Relaxed surfaces of SbP3Ga4 (I-42m)

Miller indices refer to the conventional cell with roughly a = 5.6 Å, c = 11.2 Å. A slab's termination, or an adsorbate's site, needn't be the most stable one. Unless it was free, the lattice is the bulk crystal's, which may come from another functional.

A (110) slab (12 Ga, 9 P and 3 Sb atoms), relaxed in r2SCAN+rVV10 with the first 8 atoms held:
24
Lattice="6.8498 0 0 -2.2666 6.4639 0 0 0 24.3257" pbc="T T F"
P 0 0 11.102
Ga -0.133 2.35 11.102
Sb 2.292 3.232 11.102
Ga 2.321 5.812 11.102
Ga -1.069 5.615 12.942
P 3.425 0 13.083
P -1.133 3.232 13.083
Ga 3.489 2.383 13.224
Sb -2.11 6.353 6.744
P 2.354 3.188 6.971
Ga 0.331 2.316 7.639
Ga 2.508 5.385 7.639
Ga 3.472 2.395 8.904
Ga -1.138 5.664 9.142
P 3.394 0.026 9.156
P 5.682 3.252 9.156
Sb 6.825 0.018 15.058
Ga 0.005 2.591 15.091
P 2.276 3.243 15.105
Ga 2.14 5.602 15.091
Ga 3.752 2.197 16.59
Ga -0.732 5.376 16.755
P -1.005 3.111 17.179
P 1.315 6.383 17.179

A (102) slab (24 Ga, 18 P and 6 Sb atoms), relaxed in r2SCAN+rVV10:
48
Lattice="5.603 0 0 0 15.8261 0 0 0 24.4127" pbc="T T F"
Sb 2.904 1.965 6.811
P 2.871 5.887 7.119
P 2.898 9.974 7.076
P 2.806 13.741 7.152
Ga 1.903 7.945 7.602
Ga 1.572 4.043 7.666
Ga 1.685 15.691 7.745
Ga 1.677 11.801 7.788
Ga 4.213 13.825 9.067
Ga 4.146 1.911 9.177
Ga 4.041 5.781 9.183
Sb 5.501 7.922 9.202
Ga 3.979 10.025 9.184
P 5.486 3.895 9.26
P 5.496 11.842 9.304
P 5.511 15.8 9.26
P 2.713 1.931 11.133
Ga 1.42 3.93 11.105
P 2.722 5.906 11.161
P 2.715 9.864 11.225
Sb 2.736 13.839 11.212
Ga 1.186 0.095 11.265
Ga 1.407 7.867 11.333
Ga 1.23 11.733 11.302
Ga 3.988 1.824 13.148
Ga 4.031 6.012 13.111
Ga 4.208 9.878 13.08
Sb 5.537 3.906 13.2
P 5.517 7.881 13.188
P 5.524 11.839 13.252
Ga 4.222 13.815 13.307
P 5.514 15.814 13.279
P 2.695 5.903 15.109
Ga 1.345 0.008 15.236
P 2.709 1.945 15.153
Ga 1.177 7.72 15.229
Sb 2.699 9.823 15.21
Ga 1.239 11.963 15.23
P 2.685 13.85 15.152
Ga 1.411 3.919 15.346
Ga 4.478 5.944 16.624
Ga 4.487 2.054 16.667
Ga 4.373 13.701 16.747
Ga 4.705 9.8 16.811
P 0.004 4.004 17.26
P 0.096 7.771 17.337
P 0.069 11.857 17.294
Sb 0.102 15.78 17.602

A (211) slab (20 Ga, 15 P and 5 Sb atoms), relaxed in r2SCAN+rVV10 with the first 14 atoms held:
40
Lattice="6.8498 0 0 -0.025 10.4741 0 0 0 26.1405" pbc="T T F"
Ga 5.756 3.082 10.998
P 6.825 8.975 11.419
Ga 4.563 9.579 11.665
P 5.691 5.234 12.03
Ga 3.464 5.967 12.482
Sb 4.558 1.493 12.641
Ga 2.133 2.309 12.975
P 3.4 8.226 13.253
Ga 1.173 9.065 13.443
P 2.267 4.485 13.864
Ga 0.005 5.088 14.11
P 1.133 0.744 14.475
Ga 5.756 1.477 14.927
Sb 6.825 7.477 15.086
P 0.893 3.155 7.232
Sb 0.337 0.622 7.354
Ga 5.95 4.401 8.033
P 5.944 6.752 8.221
Ga 4.898 0.775 8.524
Ga 3.872 7.45 8.907
P 4.396 2.984 8.989
Ga 2.103 3.481 9.227
P 3.435 9.686 9.532
Ga 1.095 0.006 9.897
Sb 2.234 5.918 10.145
Ga 6.675 6.799 10.525
P 1.097 2.182 10.874
Ga 4.37 8.343 15.371
P 5.679 3.73 15.659
Ga 3.396 4.454 15.987
P 4.489 0.047 16.301
Ga 2.178 0.681 16.647
P 3.388 6.708 16.794
Ga 0.211 4.178 17.518
Ga 1.262 7.475 17.498
Sb 2.445 2.958 17.932
Ga 5.858 9.543 17.911
Ga 5.143 7.214 18.248
P 1.257 9.711 18.277
P 0.065 5.964 18.946

A (103) slab (32 Ga, 24 P and 8 Sb atoms), relaxed in r2SCAN+rVV10:
64
Lattice="5.603 0 0 0 20.185 0 0 0 26.6884" pbc="T T F"
P 4.939 2.641 7.453
P 3.124 16.951 7.679
P 5.465 6.768 7.799
Ga 4.295 4.771 8.181
Sb 5.55 10.963 8.187
Ga 2.264 14.81 8.343
Sb 3.049 1.115 8.57
Ga 2.02 18.75 8.578
Ga 4.372 8.664 8.685
Ga 3.947 12.985 8.984
Ga 1.028 2.751 9.167
P 0.111 14.674 9.395
P 2.477 4.608 9.606
Ga 4.561 16.742 9.576
Ga 1.269 6.638 9.722
P 2.595 8.536 10.22
P 0.194 18.729 10.152
Ga 1.24 10.496 10.507
Ga 4.338 0.371 10.76
P 2.72 12.35 10.965
P 5.565 2.305 11.207
Ga 1.333 14.212 11.382
Ga 3.985 4.13 11.476
Sb 2.934 16.306 11.64
Sb 5.448 6.229 11.843
Ga 3.873 8.262 12.236
Ga 1.4 18.325 12.173
P 5.447 10.05 12.465
P 2.862 20.156 12.588
Ga 4.177 12.019 12.794
Ga 1.527 1.929 12.944
P 5.54 13.935 13.257
P 2.738 3.866 13.432
Ga 4.328 15.872 13.745
Ga 1.375 5.782 13.894
P 0.06 17.83 14.1
P 2.646 7.751 14.223
Ga 1.071 9.54 14.452
Ga 4.202 19.662 14.515
Sb 2.646 11.572 14.846
Sb 0.133 1.495 15.049
Ga 1.183 13.671 15.212
Ga 4.134 3.59 15.306
P 2.763 15.496 15.482
P 5.521 5.451 15.723
Ga 1.536 17.43 15.929
Ga 4.042 7.305 16.182
P 5.397 9.265 16.468
P 2.996 19.257 16.536
Ga 4.071 11.163 16.966
Ga 1.76 1.059 17.112
P 5.278 13.193 17.082
P 2.912 3.127 17.293
Ga 3.829 15.05 17.521
Ga 1.146 4.816 17.704
Ga 1.57 9.137 18.004
Sb 0.247 16.686 18.118
Ga 4.821 19.236 18.111
Ga 5.065 2.991 18.346
Sb 2.748 6.838 18.501
Ga 1.493 13.03 18.507
P 2.663 11.033 18.889
P 0.323 0.851 19.009
P 2.137 15.161 19.235
